Relaxed surfaces of MnFe3 (Fm-3m)

Miller indices refer to the conventional cell with roughly a = 5.8 Å. A slab's termination, or an adsorbate's site, needn't be the most stable one. Unless it was free, the lattice is the bulk crystal's, which may come from another functional.

A (110) slab (15 Fe and 5 Mn atoms, net moment 60.3 μB), relaxed in r2SCAN:
20
Lattice="4.1386 0 0 0 5.8529 0 0 0 22.5572" pbc="T T F"
Mn 0 0 6.972
Fe 2.069 1.556 7.214
Fe 2.069 4.297 7.214
Fe 0 2.926 7.329
Fe 2.069 0 9.19
Fe 0 1.437 9.182
Fe 0 4.416 9.182
Mn 2.069 2.926 9.287
Mn 0 0 11.279
Fe 2.069 1.405 11.279
Fe 0 2.926 11.279
Fe 2.069 4.448 11.279
Mn 2.069 2.926 13.27
Fe 2.069 0 13.367
Fe 0 1.437 13.375
Fe 0 4.416 13.375
Fe 0 2.926 15.228
Fe 2.069 1.556 15.343
Fe 2.069 4.297 15.343
Mn 0 0 15.585

A (100) slab (12 Fe and 4 Mn atoms, net moment 48.8 μB), relaxed in r2SCAN with the first 8 atoms held:
16
Lattice="4.1386 0 0 0 4.1386 0 0 0 24.5225" pbc="T T F"
Fe 2.069 0 10.066
Fe 0 2.069 10.066
Mn 0 0 11.53
Fe 2.069 2.069 11.53
Fe 2.069 0 12.993
Fe 0 2.069 12.993
Fe 0 0 14.456
Mn 2.069 2.069 14.456
Fe 2.069 0 7.204
Fe 0 2.069 7.204
Fe 0 0 8.618
Mn 2.069 2.069 8.614
Fe 2.069 0 15.961
Fe 0 2.069 15.961
Fe 2.069 2.069 17.262
Mn 0 0 17.554

A (111) slab (12 Fe and 4 Mn atoms, net moment 48.4 μB), relaxed in r2SCAN with the first 6 atoms held:
16
Lattice="4.1386 0 0 -2.0693 3.5841 0 0 0 26.9519" pbc="T T F"
Fe 2.069 1.195 11.364
Fe 0 0 12.209
Mn 0 2.389 13.054
Fe 2.069 1.195 13.898
Fe 0 0 14.743
Fe 0 2.389 15.588
Fe 0 0 7.209
Fe 0 2.389 8.118
Fe 2.069 1.195 8.571
Mn 0 0 9.675
Fe 0 2.389 10.557
Mn 2.069 1.195 16.393
Fe 0 0 17.338
Fe 0 2.389 18.109
Fe 2.069 1.195 18.797
Mn 0 0 19.888

A (311) slab (18 Fe and 6 Mn atoms, net moment 73.3 μB), relaxed in r2SCAN with the first 10 atoms held:
24
Lattice="4.1386 0 0 -2.0693 6.8631 0 0 0 24.4271" pbc="T T F"
Fe 2.069 4.367 10.228
Fe 2.069 1.872 10.669
Fe 0 6.239 11.111
Mn 0 3.744 11.552
Fe 0 1.248 11.993
Fe 2.069 5.615 12.434
Fe 2.069 3.12 12.875
Mn 2.069 0.624 13.316
Fe 0 4.991 13.758
Fe 0 2.496 14.199
Fe 0 1.357 7.332
Fe 2.069 5.834 7.58
Mn 2.069 3.155 7.931
Fe 2.069 0.569 8.398
Fe 0 4.995 8.963
Fe 0 2.535 9.353
Mn 0 0.033 9.795
Fe 2.069 6.85 14.686
Mn 2.069 4.359 14.997
Fe 2.069 1.941 15.614
Fe 0 6.239 15.975
Fe 0 3.696 16.332
Mn 0 1.038 16.998
Fe 2.069 5.275 17.149

A (210) slab (48 Fe and 16 Mn atoms, net moment 195.8 μB), relaxed in r2SCAN:
64
Lattice="5.8529 0 0 0 13.0874 0 0 0 24.75" pbc="T T F"
Fe 1.329 2.249 7.339
Fe 4.524 2.249 7.339
Mn 0 0.021 7.544
Mn 2.926 6.752 7.735
Fe 2.926 0.271 7.833
Fe 0 6.572 7.99
Fe 1.623 11.199 8.371
Fe 4.23 11.199 8.371
Fe 1.431 4.656 8.501
Fe 4.422 4.656 8.501
Mn 0 9.176 8.867
Mn 2.926 2.713 9.185
Fe 2.926 9.158 9.168
Fe 0 2.714 9.255
Fe 1.457 0.673 9.628
Fe 4.396 0.673 9.628
Fe 1.452 7.218 9.782
Fe 4.401 7.218 9.782
Fe 0 11.781 10.241
Mn 2.926 11.807 10.359
Mn 0 5.263 10.532
Fe 2.926 5.259 10.48
Fe 1.423 9.834 10.972
Fe 4.43 9.834 10.972
Fe 1.486 3.298 11.188
Fe 4.366 3.298 11.188
Mn 0 1.273 11.596
Fe 2.926 1.266 11.654
Mn 2.926 7.928 11.736
Fe 0 7.866 11.769
Fe 1.415 12.374 12.285
Fe 4.438 12.374 12.285
Fe 1.512 5.948 12.465
Fe 4.341 5.948 12.465
Mn 0 10.394 13.014
Fe 2.926 10.457 12.981
Fe 0 3.969 13.096
Mn 2.926 3.962 13.154
Fe 1.44 1.937 13.562
Fe 4.413 1.937 13.562
Fe 1.503 8.489 13.778
Fe 4.349 8.489 13.778
Mn 2.926 13.059 14.218
Fe 0 13.063 14.27
Mn 0 6.515 14.391
Fe 2.926 6.542 14.509
Fe 1.475 11.105 14.968
Fe 4.378 11.105 14.968
Fe 1.47 4.562 15.122
Fe 4.383 4.562 15.122
Fe 2.926 2.521 15.495
Mn 0 2.522 15.565
Fe 0 9.164 15.582
Mn 2.926 9.147 15.883
Fe 1.495 0.579 16.249
Fe 4.357 0.579 16.249
Fe 1.303 7.124 16.379
Fe 4.55 7.124 16.379
Fe 2.926 11.751 16.76
Fe 0 4.964 16.916
Mn 0 11.571 17.015
Mn 2.926 5.214 17.206
Fe 1.597 2.986 17.411
Fe 4.256 2.986 17.411

A (331) slab (48 Fe and 16 Mn atoms, net moment 196 μB), relaxed in r2SCAN:
64
Lattice="4.1386 0 0 0 18.0398 0 0 0 25.0219" pbc="T T F"
Mn 0 0.419 7.242
Fe 2.069 16.618 7.514
Fe 0 7.777 7.651
Mn 2.069 2.966 7.912
Fe 2.069 6.05 7.971
Fe 0 15.307 8
Fe 2.069 13.894 8.215
Mn 0 12.266 8.309
Fe 0 4.578 8.367
Fe 2.069 10.751 8.715
Fe 2.069 0.542 9.075
Fe 0 2.08 9.113
Fe 2.069 8.118 9.204
Fe 0 9.52 9.281
Fe 0 17.194 9.467
Mn 2.069 15.738 9.838
Mn 0 6.646 9.861
Fe 2.069 5.12 10.114
Fe 0 14.192 10.101
Fe 2.069 12.732 10.404
Fe 2.069 2.44 10.729
Fe 0 3.876 10.692
Fe 0 11.385 10.796
Mn 2.069 9.896 11.088
Mn 0 0.978 11.284
Fe 2.069 17.617 11.472
Fe 0 8.534 11.567
Fe 0 16.137 11.828
Fe 2.069 7.117 11.851
Fe 2.069 14.663 12.074
Fe 0 5.768 12.276
Mn 2.069 4.299 12.531
Mn 0 13.266 12.491
Fe 2.069 11.797 12.746
Fe 0 2.902 12.948
Fe 2.069 1.428 13.194
Fe 0 10.448 13.171
Fe 2.069 9.031 13.455
Fe 0 17.988 13.55
Mn 2.069 16.587 13.738
Mn 0 7.669 13.934
Fe 2.069 6.18 14.226
Fe 2.069 13.689 14.33
Fe 0 15.125 14.293
Fe 0 4.833 14.618
Fe 2.069 3.373 14.921
Fe 0 12.445 14.908
Mn 0 1.827 15.184
Mn 2.069 10.919 15.161
Fe 2.069 0.371 15.555
Fe 2.069 8.045 15.741
Fe 0 9.447 15.818
Fe 2.069 15.485 15.909
Fe 0 17.023 15.947
Fe 0 6.814 16.307
Mn 2.069 5.299 16.713
Fe 2.069 12.987 16.655
Fe 0 3.671 16.807
Fe 2.069 2.258 17.022
Fe 0 11.515 17.051
Mn 0 14.599 17.11
Fe 2.069 9.788 17.371
Fe 0 0.947 17.508
Mn 2.069 17.146 17.78

A (211) slab (27 Fe and 9 Mn atoms, net moment 110.1 μB), relaxed in r2SCAN:
36
Lattice="4.1386 0 0 0 10.1375 0 0 0 23.8377" pbc="T T F"
Mn 0 0.242 7.039
Fe 0 2.8 7.156
Fe 0 5.174 7.34
Fe 0 7.857 7.283
Fe 2.069 9.27 8.225
Fe 2.069 4.148 8.257
Mn 2.069 6.702 8.305
Fe 2.069 1.675 8.365
Fe 0 0.876 9.496
Mn 0 3.417 9.54
Fe 0 5.947 9.548
Fe 0 8.487 9.556
Fe 2.069 2.536 10.74
Fe 2.069 5.067 10.727
Fe 2.069 7.603 10.747
Mn 2.069 10.135 10.682
Fe 0 1.69 11.919
Fe 0 4.227 11.919
Mn 0 6.758 11.919
Fe 0 9.289 11.919
Fe 2.069 0.843 13.097
Fe 2.069 5.913 13.091
Fe 2.069 8.45 13.111
Mn 2.069 3.381 13.156
Fe 0 2.503 14.342
Fe 0 5.029 14.281
Fe 0 7.57 14.29
Mn 0 10.1 14.298
Fe 2.069 1.704 15.473
Mn 2.069 6.814 15.532
Fe 2.069 4.247 15.612
Fe 2.069 9.369 15.581
Fe 0 8.343 16.498
Fe 0 5.66 16.554
Fe 0 0.58 16.681
Mn 0 3.137 16.799

A (100) slab (48 Fe and 16 Mn atoms, net moment 194 μB), relaxed in r2SCAN:
64
Lattice="4.1386 0 0 0 16.5544 0 0 0 25.9858" pbc="T T F"
Fe 2.069 16.206 7.168
Fe 0 10.673 7.27
Fe 2.069 12.494 7.348
Fe 0 14.464 7.336
Mn 0 4.114 8.346
Mn 0 8.195 8.364
Mn 0 0.165 8.544
Fe 2.069 10.338 8.636
Fe 2.069 2.014 8.665
Fe 2.069 6.163 8.666
Mn 0 12.467 8.791
Fe 2.069 14.478 8.765
Fe 2.069 4.113 9.954
Fe 0 6.162 9.968
Fe 2.069 8.213 9.986
Fe 0 10.253 9.981
Fe 2.069 0.042 10.091
Fe 0 2.167 10.062
Fe 0 14.568 10.14
Fe 2.069 12.402 10.176
Mn 2.069 2.13 11.526
Fe 0 4.152 11.528
Mn 2.069 6.159 11.461
Fe 0 8.226 11.483
Mn 2.069 10.264 11.493
Fe 0 0.068 11.57
Fe 0 12.398 11.565
Mn 2.069 14.512 11.589
Fe 2.069 0.069 13.01
Fe 0 2.139 13.021
Fe 2.069 4.163 13.022
Fe 0 6.184 12.964
Fe 2.069 8.208 12.965
Fe 0 10.278 12.975
Fe 2.069 12.364 12.961
Fe 0 14.537 13.025
Fe 2.069 10.278 14.416
Mn 0 12.389 14.397
Fe 2.069 14.503 14.421
Mn 0 0.083 14.493
Fe 2.069 2.121 14.503
Mn 0 4.187 14.525
Fe 2.069 6.195 14.458
Mn 0 8.216 14.46
Fe 2.069 12.333 15.846
Fe 0 14.499 15.81
Fe 2.069 8.18 15.923
Fe 0 10.304 15.895
Fe 2.069 0.094 16.005
Fe 0 2.133 16
Fe 2.069 4.184 16.018
Fe 0 6.233 16.032
Fe 0 12.423 17.22
Mn 2.069 14.434 17.194
Fe 0 0.008 17.35
Fe 0 4.184 17.32
Fe 0 8.332 17.321
Mn 2.069 10.181 17.442
Mn 2.069 2.151 17.622
Mn 2.069 6.232 17.64
Fe 2.069 12.437 18.65
Fe 0 14.407 18.638
Fe 2.069 16.228 18.716
Fe 0 10.695 18.818
